Relaxed point defects in AlF3 (R-3c)

Each is one defect in a periodic cell, named by the atoms that it adds and removes. Nearby atoms may have rearranged, and its site needn't be the most stable one. Unless it was free, the lattice is the bulk crystal's, which may come from another functional.

One interstitial Ru atom (Al16F48Ru, charge +2), loosely relaxed in r2SCAN:
65
Lattice="-4.8843 -8.4599 0 -9.7687 0 0 -4.8843 -2.82 -8.3212" pbc="T T T"
Al -14.658 -11.235 -8.302
Al -17.055 -7.075 -8.298
Al -12.255 -7.076 -8.299
Al -4.887 -2.821 -8.315
F -14.169 -9.859 -7.281
F -16.109 -8.188 -7.28
F -13.694 -7.339 -7.282
F -8.758 -7.349 -7.302
F -11.761 -5.66 -7.309
F -8.794 -3.913 -7.313
F -9.352 -9.87 -7.241
F -11.234 -8.132 -7.23
F -6.88 -5.662 -7.231
F -13.644 -3.888 -7.237
F -6.314 -3.164 -7.233
F -11.205 -3.133 -7.241
Al -14.655 -8.462 -6.287
Al -9.739 -8.406 -6.278
Al -12.183 -4.287 -6.277
Al -7.394 -4.23 -6.279
F -15.592 -9.583 -5.215
F -10.755 -9.596 -5.176
F -8.298 -8.806 -5.21
F -13.214 -8.717 -5.222
F -15.155 -7.084 -5.224
F -10.17 -7.071 -5.181
F -13.242 -5.332 -5.199
F -8.337 -5.269 -5.185
F -10.81 -4.579 -5.184
F -5.86 -4.515 -5.167
F -12.701 -2.814 -5.169
F -7.772 -2.784 -5.21
Ru -4.888 -2.822 -4.347
Al -16.964 -9.756 -4.142
Al -12.381 -9.815 -4.142
Al -14.624 -5.813 -4.144
Al -9.772 -5.641 -4.134
F -11.773 -8.519 -3.091
F -6.81 -8.39 -3.12
F -13.633 -6.829 -3.122
F -8.728 -6.699 -3.118
F -11.21 -6.017 -3.119
F -6.284 -5.942 -3.097
F -4.321 -4.322 -3.075
F -9.378 -4.207 -3.12
F -6.478 -2.566 -3.084
F -11.261 -2.468 -3.088
F -8.869 -1.698 -3.112
F -3.871 -1.575 -3.085
Al -12.197 -7.066 -2.047
Al -7.326 -7.029 -2.045
Al -9.794 -2.829 -2.045
Al -4.884 -2.827 -1.807
F -8.343 -8.149 -1.054
F -12.657 -5.619 -1.059
F -8.31 -3.156 -1.061
F -13.211 -8.129 -1.008
F -10.774 -7.366 -1.012
F -5.9 -7.372 -1.001
F -7.778 -5.647 -1.011
F -5.873 -3.978 -1
F -10.767 -3.916 -1.017
F -3.391 -3.098 -1.001
F -10.209 -1.424 -0.998
F -5.39 -1.39 -1.008

One interstitial Ru atom (Al16F48Ru, charge +4, atomic moments summing to 1.9 μB), loosely relaxed in r2SCAN:
65
Lattice="-4.8843 -8.4599 0 -9.7687 0 0 -4.8843 -2.82 -8.3212" pbc="T T T"
Al -17.036 -7.177 -8.253
Al -12.208 -7.049 -8.279
Al -9.903 -2.805 -8.251
Al -9.685 -11.168 -8.25
Al -7.323 -4.23 -8.21
F -6.778 -5.661 -7.371
F -8.835 -3.989 -7.372
F -6.36 -3.039 -7.371
F -14.175 -9.917 -7.252
F -9.258 -9.817 -7.258
F -16.077 -8.219 -7.26
F -11.184 -8.143 -7.299
F -13.66 -7.389 -7.289
F -8.745 -7.321 -7.26
F -11.774 -5.616 -7.298
F -13.708 -3.912 -7.251
F -11.283 -3.111 -7.254
Al -14.649 -8.453 -6.236
Al -9.772 -8.46 -6.238
Al -12.203 -4.234 -6.237
F -10.824 -9.568 -5.176
F -15.632 -9.517 -5.175
F -8.361 -8.777 -5.172
F -13.229 -8.652 -5.166
F -10.312 -7.13 -5.172
F -15.087 -6.984 -5.18
F -13.086 -5.367 -5.171
F -10.713 -4.59 -5.182
F -12.634 -2.854 -5.172
F -8.327 -5.503 -5.128
F -5.717 -4.463 -5.128
F -7.921 -2.722 -5.129
Al -17.093 -9.87 -4.202
Ru -7.322 -4.231 -4.175
Al -12.258 -9.625 -4.138
Al -9.953 -5.805 -4.14
Al -14.414 -5.719 -4.139
F -6.428 -5.783 -3.203
F -9.12 -4.226 -3.21
F -6.423 -2.678 -3.208
F -6.919 -8.425 -3.126
F -11.161 -2.486 -3.126
F -3.894 -1.784 -3.128
F -11.681 -8.426 -3.03
F -13.663 -6.819 -3.032
F -8.83 -6.729 -3.016
F -11.288 -5.908 -3.042
F -4.405 -4.283 -3.017
F -8.744 -1.677 -3.025
Al -7.345 -7.107 -2.025
Al -12.209 -7.05 -1.978
Al -9.806 -2.774 -2.025
Al -4.822 -2.809 -2.025
F -5.816 -7.365 -1.117
F -10.786 -3.973 -1.112
F -5.365 -1.358 -1.115
F -13.176 -8.207 -1.001
F -10.721 -7.313 -1.006
F -7.727 -5.678 -1.041
F -12.724 -5.63 -1.007
F -5.87 -3.852 -1.043
F -8.377 -3.155 -1.043
F -8.14 -8.421 -0.933
F -3.288 -2.84 -0.928
F -10.548 -1.431 -0.929

One interstitial Ru atom (Al16F48Ru), loosely relaxed in r2SCAN:
65
Lattice="-4.8843 -8.4599 0 -9.7687 0 0 -4.8843 -2.82 -8.3212" pbc="T T T"
Al -12.209 -6.975 -8.295
Al -9.782 -2.836 -8.272
F -9.343 -9.819 -7.376
F -14.205 -9.844 -7.293
F -16.066 -8.092 -7.29
F -11.201 -8.114 -7.335
F -8.744 -7.354 -7.281
F -11.715 -5.588 -7.32
F -6.864 -5.592 -7.336
F -13.602 -3.816 -7.285
F -6.314 -3.071 -7.259
F -13.616 -7.331 -7.235
F -8.752 -3.886 -7.238
F -11.163 -3.13 -7.204
Al -9.775 -8.478 -6.304
Al -7.262 -4.193 -6.279
Al -14.64 -8.447 -6.249
Al -12.134 -4.239 -6.22
F -8.331 -8.857 -5.3
F -10.241 -7.083 -5.316
F -13.135 -5.351 -5.269
F -5.787 -4.552 -5.264
F -15.66 -9.549 -5.245
F -10.778 -9.534 -5.234
F -13.214 -8.798 -5.202
F -15.049 -7.039 -5.223
F -8.181 -5.305 -5.245
F -10.719 -4.708 -5.17
F -12.596 -2.881 -5.153
F -7.722 -2.824 -5.167
Al -17.106 -9.878 -4.209
Al -12.203 -9.841 -4.153
Al -14.516 -5.626 -4.226
Al -9.775 -5.971 -4.047
F -6.888 -8.449 -3.236
F -13.523 -6.704 -3.195
F -4.387 -4.188 -3.173
F -9.541 -3.999 -3.155
F -11.765 -8.455 -3.107
F -9.252 -7.563 -3.134
F -6.021 -6.033 -3.106
Ru -7.801 -5.052 -3.127
F -6.301 -2.463 -3.127
F -11.25 -2.369 -3.06
F -8.752 -1.665 -3.073
F -3.874 -1.725 -3.134
F -11.202 -5.962 -3.028
Al -7.614 -7.224 -2.215
Al -4.859 -2.801 -2.096
Al -12.211 -7.061 -2.046
Al -9.822 -2.696 -2.029
F -13.288 -8.115 -1.093
F -6.049 -7.413 -1.088
F -5.905 -3.873 -1.081
F -8.347 -8.186 -0.95
F -10.828 -7.41 -0.956
F -12.651 -5.64 -1.018
F -7.826 -5.504 -1.007
F -10.784 -3.865 -1.039
F -8.373 -3.057 -0.987
F -3.45 -3.149 -1.047
F -10.273 -1.367 -0.979
F -5.314 -1.418 -1.013
Al -4.933 -8.397 -0.034
Al -2.435 -4.213 -0.005

One interstitial Ru atom (Al16F48Ru, charge -2), loosely relaxed in r2SCAN:
65
Lattice="-4.8843 -8.4599 0 -9.7687 0 0 -4.8843 -2.82 -8.3212" pbc="T T T"
Al -9.773 -2.892 -8.292
F -11.191 -8.062 -7.393
F -13.705 -7.358 -7.353
F -11.795 -5.653 -7.36
F -6.82 -5.59 -7.368
F -9.348 -9.795 -7.346
F -16.099 -8.097 -7.311
F -8.743 -7.336 -7.345
F -13.642 -3.786 -7.264
F -11.223 -3.189 -7.325
F -8.782 -3.943 -7.23
F -6.334 -3.1 -7.225
F -14.385 -10.006 -7.109
Al -14.644 -8.429 -6.287
Al -9.822 -8.398 -6.337
Al -12.096 -4.305 -6.282
Al -7.309 -4.251 -6.251
F -8.274 -5.469 -5.41
F -10.808 -9.52 -5.271
F -13.195 -8.779 -5.26
F -8.367 -8.805 -5.313
F -10.22 -7.06 -5.26
F -13.147 -5.305 -5.279
F -15.676 -9.402 -5.165
F -15.015 -7.001 -5.246
F -10.703 -4.651 -5.207
F -5.834 -4.567 -5.241
F -12.517 -2.812 -5.203
F -7.758 -2.848 -5.164
Al -12.216 -9.833 -4.185
Al -7.358 -9.783 -4.185
Al -14.492 -5.602 -4.222
Al -9.538 -5.953 -3.982
F -13.428 -6.692 -3.25
F -6.975 -8.35 -3.167
F -4.304 -4.127 -3.226
F -9.469 -3.87 -3.185
F -6.313 -2.468 -3.161
F -3.918 -1.705 -3.182
F -11.737 -8.461 -3.123
F -9.274 -7.564 -3.068
F -8.775 -1.56 -3.118
F -11.103 -5.934 -3.045
F -5.867 -5.947 -3.014
F -11.265 -2.298 -3.049
Ru -7.648 -4.904 -2.892
Al -12.135 -7.038 -2.083
Al -4.852 -2.795 -2.11
Al -7.709 -7.082 -1.986
Al -9.81 -2.635 -2.032
F -13.239 -8.064 -1.079
F -12.615 -5.609 -1.07
F -5.755 -3.882 -1.071
F -10.781 -3.845 -1.077
F -3.396 -3.083 -1.083
F -5.387 -1.436 -1.057
F -8.336 -8.491 -1.007
F -10.771 -7.391 -0.964
F -5.969 -7.41 -1.048
F -10.314 -1.312 -0.992
F -8.437 -2.859 -0.935
Al -7.491 -4.502 -0.403
F -8.016 -6.328 -0.318
Al -4.922 -8.385 -0.006
Al -12.193 -4.186 -0.043

One interstitial Ru atom (Al16F48Ru, charge -4), loosely relaxed in r2SCAN:
65
Lattice="-4.8843 -8.4599 0 -9.7687 0 0 -4.8843 -2.82 -8.3212" pbc="T T T"
Al -9.858 -11.229 -8.313
Al -7.349 -7.037 -8.305
F -11.379 -3.458 -7.583
F -13.691 -7.508 -7.468
F -7.187 -5.435 -7.513
F -14.671 -9.803 -7.301
F -11.201 -8.058 -7.268
F -8.83 -7.342 -7.285
F -13.849 -3.898 -7.323
F -6.48 -3.041 -7.314
F -9.397 -9.849 -7.236
F -8.941 -3.693 -7.207
F -12.045 -5.672 -7.12
F -16.147 -7.723 -6.996
Al -7.532 -4.147 -6.308
Al -9.776 -8.432 -6.204
Al -14.678 -8.325 -6.177
Al -12.405 -4.071 -5.965
F -11.752 -2.332 -5.707
F -13.101 -8.821 -5.433
F -14.784 -6.756 -5.361
F -6.258 -4.702 -5.387
F -8.55 -5.257 -5.315
F -10.803 -9.536 -5.21
F -8.358 -8.805 -5.21
F -10.824 -4.548 -5.152
F -7.85 -2.77 -5.17
F -10.181 -7.072 -5.124
F -15.447 -9.081 -4.889
F -12.543 -6.271 -4.675
Ru -4.636 -3.523 -4.676
Al -12.296 -9.772 -4.176
Al -2.917 -1.904 -4.225
Al -9.844 -5.609 -4.122
Al -14.118 -5.775 -3.991
F -11.776 -8.382 -3.224
F -8.665 -6.582 -3.18
F -13.915 -7.477 -3.135
F -6.153 -5.945 -3.102
F -9.357 -4.136 -3.137
F -11.27 -2.453 -3.106
F -6.489 -2.324 -3.055
F -8.837 -1.66 -3.136
F -6.83 -8.381 -2.901
F -11.036 -5.935 -2.863
F -3.915 -1.153 -2.866
Al -4.745 -2.785 -2.368
F -13.389 -5.503 -2.347
Al -12.389 -7.004 -2.12
Al -7.249 -6.955 -2.114
Al -9.843 -2.728 -2.107
F -10.868 -7.617 -1.241
F -3.432 -3.343 -1.18
F -7.707 -5.495 -1.139
F -8.394 -3.043 -1.054
F -10.3 -1.329 -1.063
F -10.767 -3.833 -0.999
F -5.92 -3.803 -1.033
F -5.131 -1.545 -0.993
F -13.269 -8.101 -0.948
F -8.408 -7.868 -0.906
F -5.909 -7.219 -0.904
F -12.245 -5.887 -0.521
Al -9.935 -8.467 -0.068
Al -7.331 -4.124 -0.013

One interstitial Ru atom (Al16F48Ru, charge -3, atomic moments summing to 0.9 μB), loosely relaxed in r2SCAN:
65
Lattice="-4.8843 -8.4599 0 -9.7687 0 0 -4.8843 -2.82 -8.3212" pbc="T T T"
Al -9.84 -2.837 -8.266
Al -4.92 -2.819 -8.301
Al -7.334 -7.045 -8.228
F -13.165 -3.539 -7.727
F -8.474 -3.759 -7.565
F -14.303 -9.749 -7.433
F -9.393 -9.824 -7.3
F -11.247 -8.14 -7.292
F -13.643 -7.353 -7.26
F -11.782 -5.649 -7.293
F -16.095 -8.107 -7.21
F -8.804 -7.437 -7.219
F -6.881 -5.676 -7.202
F -6.136 -3.246 -7.115
F -10.983 -3.252 -7.011
Al -14.614 -8.461 -6.192
Al -9.865 -8.491 -6.185
F -14.185 -4.728 -6.195
Al -12.339 -4.29 -6.21
Al -7.39 -4.216 -6.105
F -8.795 -5.413 -5.618
F -8.78 -2.673 -5.508
F -10.858 -9.618 -5.243
F -15.727 -9.488 -5.186
F -13.185 -8.865 -5.236
F -14.974 -7.06 -5.177
F -12.72 -2.793 -5.199
F -8.419 -8.806 -5.148
F -10.373 -7.126 -5.137
F -12.695 -5.6 -4.954
F -10.85 -4.42 -5.023
Al -14.483 -5.378 -4.463
Al -7.469 -2.005 -4.447
Al -9.863 -5.625 -4.216
Al -2.474 -1.406 -4.138
Ru -6.783 -4.358 -3.879
F -8.656 -6.633 -3.309
F -6.918 -8.461 -3.087
F -11.885 -8.357 -3.125
F -13.684 -6.476 -3.136
F -9.369 -4.252 -3.074
F -11.222 -2.467 -3.096
F -8.773 -1.797 -3.099
F -3.96 -4.029 -3.018
F -3.83 -1.618 -2.998
F -11.074 -5.994 -2.933
F -6.221 -2.226 -2.865
F -6.203 -6.107 -2.621
Al -12.338 -7.032 -2.141
Al -9.785 -2.826 -2.067
Al -7.446 -7.081 -2.029
Al -4.797 -2.818 -2.03
F -8.723 -8.019 -1.279
F -13.658 -7.904 -1.296
F -12.631 -5.603 -0.976
F -7.914 -5.635 -0.984
F -5.877 -3.951 -1.031
F -10.788 -3.89 -1.005
F -8.335 -3.164 -1.034
F -10.205 -1.467 -0.976
F -3.444 -3.102 -0.867
F -11.132 -7.57 -0.849
F -6.308 -7.598 -0.751
F -5.309 -1.509 -0.848
Al -7.343 -4.235 0.001

One interstitial Ru atom (Al16F48Ru, charge -1, atomic moments summing to 1 μB), loosely relaxed in r2SCAN:
65
Lattice="-4.8843 -8.4599 0 -9.7687 0 0 -4.8843 -2.82 -8.3212" pbc="T T T"
Al -12.249 -7.047 -8.285
Al -9.772 -2.827 -8.292
F -6.809 -5.589 -7.428
F -9.339 -9.829 -7.334
F -16.069 -8.091 -7.289
F -11.191 -8.102 -7.288
F -8.746 -7.401 -7.335
F -11.753 -5.602 -7.342
F -8.746 -3.87 -7.287
F -13.586 -3.795 -7.288
F -14.244 -9.858 -7.25
F -13.651 -7.28 -7.155
F -11.165 -3.127 -7.233
F -6.304 -3.115 -7.238
Al -9.773 -8.468 -6.283
Al -7.306 -4.265 -6.29
Al -14.654 -8.443 -6.227
Al -12.122 -4.229 -6.225
F -8.332 -5.506 -5.577
F -8.329 -8.83 -5.287
F -10.265 -7.106 -5.286
F -13.166 -5.314 -5.286
F -5.834 -4.61 -5.273
F -10.776 -9.567 -5.228
F -15.668 -9.518 -5.199
F -13.212 -8.815 -5.205
F -15.07 -7.056 -5.171
F -10.726 -4.688 -5.214
F -7.744 -2.859 -5.179
F -12.567 -2.839 -5.147
Al -12.209 -9.863 -4.165
Al -7.352 -9.819 -4.158
Al -14.517 -5.623 -4.215
Al -9.603 -5.963 -4.083
F -6.928 -8.379 -3.186
F -13.454 -6.696 -3.247
F -4.358 -4.153 -3.197
F -9.542 -3.886 -3.247
F -11.745 -8.48 -3.115
F -9.262 -7.586 -3.129
F -11.114 -5.961 -3.064
Ru -7.704 -4.894 -3.128
F -6.318 -2.486 -3.126
F -3.907 -1.718 -3.129
F -8.746 -1.626 -3.061
F -5.915 -5.971 -3.002
F -11.28 -2.309 -3.007
Al -7.686 -7.066 -2.176
Al -12.152 -7.047 -2.095
Al -4.878 -2.814 -2.088
Al -9.82 -2.696 -2.039
F -13.264 -8.068 -1.097
F -12.619 -5.632 -1.066
F -10.787 -3.889 -1.086
F -5.925 -3.908 -1.072
F -8.35 -8.213 -0.976
F -10.807 -7.397 -0.966
F -6.025 -7.406 -1.038
F -3.468 -3.156 -1.049
F -8.399 -3.124 -0.98
F -10.226 -1.372 -0.966
F -5.338 -1.429 -1.018
F -7.929 -5.734 -0.683
Al -4.927 -8.385 -0.028
Al -12.197 -4.222 -0.03

One interstitial Ru atom (Al16F48Ru, charge +1, atomic moments summing to 1 μB), loosely relaxed in r2SCAN:
65
Lattice="-4.8843 -8.4599 0 -9.7687 0 0 -4.8843 -2.82 -8.3212" pbc="T T T"
Al -17.064 -7.072 -8.299
Al -12.264 -7.057 -8.314
Al -4.89 -2.814 -8.292
F -14.208 -9.879 -7.298
F -16.111 -8.171 -7.273
F -11.237 -8.11 -7.271
F -13.7 -7.351 -7.3
F -8.78 -7.36 -7.329
F -11.795 -5.66 -7.281
F -8.772 -3.936 -7.308
F -11.197 -3.182 -7.28
F -9.378 -9.869 -7.223
F -6.888 -5.67 -7.213
F -13.65 -3.886 -7.216
F -6.314 -3.177 -7.237
Al -14.66 -8.461 -6.288
Al -9.773 -8.398 -6.264
Al -12.187 -4.275 -6.249
Al -7.369 -4.231 -6.245
F -8.276 -8.752 -5.265
F -7.798 -2.764 -5.26
F -15.599 -9.566 -5.221
F -10.871 -9.396 -5.188
F -13.252 -8.713 -5.218
F -15.129 -7.059 -5.226
F -10.161 -7.005 -5.217
F -13.219 -5.321 -5.153
F -8.328 -5.26 -5.156
F -10.788 -4.56 -5.178
F -12.614 -2.802 -5.171
F -5.86 -4.546 -5.134
Ru -4.835 -2.806 -4.344
Al -12.362 -9.81 -4.165
Al -16.98 -9.72 -4.153
Al -14.609 -5.803 -4.086
Al -9.774 -5.633 -4.125
F -11.784 -8.532 -3.058
F -6.757 -8.359 -3.132
F -13.645 -6.939 -3.129
F -8.751 -6.713 -3.107
F -11.224 -6.026 -3.125
F -6.329 -5.958 -3.109
F -9.392 -4.208 -3.1
F -6.577 -2.557 -3.144
F -11.261 -2.441 -3.084
F -8.89 -1.685 -3.138
F -3.803 -1.405 -3.133
F -4.308 -4.588 -2.841
Al -9.802 -2.802 -2.056
Al -12.202 -7.094 -2.047
Al -7.324 -7.031 -2.048
Al -4.844 -2.943 -1.919
F -8.334 -3.134 -1.055
F -5.309 -1.46 -1.061
F -8.313 -8.151 -1.044
F -13.21 -8.136 -0.974
F -10.756 -7.418 -1.039
F -5.895 -7.359 -0.991
F -12.608 -5.665 -1.025
F -7.793 -5.638 -1.025
F -10.762 -3.896 -1.006
F -5.912 -3.948 -0.998
F -3.368 -3.113 -1.014
F -10.208 -1.404 -0.997
Al -4.874 -0.018 -0.011

One interstitial Ru atom (Al16F48Ru, charge +3, atomic moments summing to 1 μB), loosely relaxed in r2SCAN:
65
Lattice="-4.8843 -8.4599 0 -9.7687 0 0 -4.8843 -2.82 -8.3212" pbc="T T T"
Al -14.782 -11.256 -8.258
Al -19.449 -11.177 -8.256
Al -17.046 -7.177 -8.259
Al -12.208 -7.049 -8.29
Al -7.324 -4.229 -8.207
F -6.791 -5.666 -7.37
F -8.834 -3.976 -7.372
F -6.349 -3.049 -7.369
F -14.182 -9.901 -7.267
F -9.265 -9.82 -7.26
F -16.077 -8.212 -7.261
F -11.184 -8.137 -7.305
F -13.654 -7.393 -7.294
F -8.756 -7.336 -7.277
F -11.78 -5.619 -7.304
F -13.691 -3.914 -7.266
F -11.279 -3.115 -7.259
Al -9.782 -8.46 -6.23
Al -14.643 -8.446 -6.227
Al -12.199 -4.243 -6.228
F -10.825 -9.562 -5.197
F -15.634 -9.522 -5.184
F -8.356 -8.781 -5.183
F -13.227 -8.649 -5.161
F -10.316 -7.132 -5.167
F -15.08 -6.988 -5.2
F -13.083 -5.37 -5.165
F -10.72 -4.594 -5.202
F -12.634 -2.848 -5.182
F -8.335 -5.582 -5.082
F -5.644 -4.426 -5.079
F -7.991 -2.677 -5.08
Al -17.092 -9.87 -4.204
Al -9.894 -5.785 -4.153
Al -14.46 -5.678 -4.151
Al -12.27 -9.688 -4.15
Ru -7.325 -4.229 -4.095
F -6.38 -5.874 -3.175
F -9.223 -4.221 -3.183
F -6.366 -2.592 -3.181
F -11.706 -8.438 -3.058
F -6.904 -8.446 -3.128
F -13.66 -6.792 -3.059
F -11.265 -5.924 -3.068
F -11.187 -2.488 -3.127
F -3.883 -1.76 -3.13
F -8.838 -6.764 -2.975
F -4.369 -4.272 -2.977
F -8.769 -1.65 -2.98
Al -7.315 -7.092 -2.059
Al -9.809 -2.807 -2.059
Al -4.849 -2.79 -2.059
Al -12.209 -7.05 -2.023
F -5.809 -7.38 -1.11
F -10.804 -3.971 -1.107
F -5.355 -1.343 -1.109
F -13.178 -8.192 -1.013
F -10.734 -7.321 -1.017
F -7.711 -5.678 -1.042
F -12.71 -5.637 -1.018
F -5.876 -3.837 -1.042
F -8.386 -3.169 -1.043
F -8.123 -8.415 -0.932
F -3.3 -2.828 -0.93
F -10.55 -1.447 -0.929
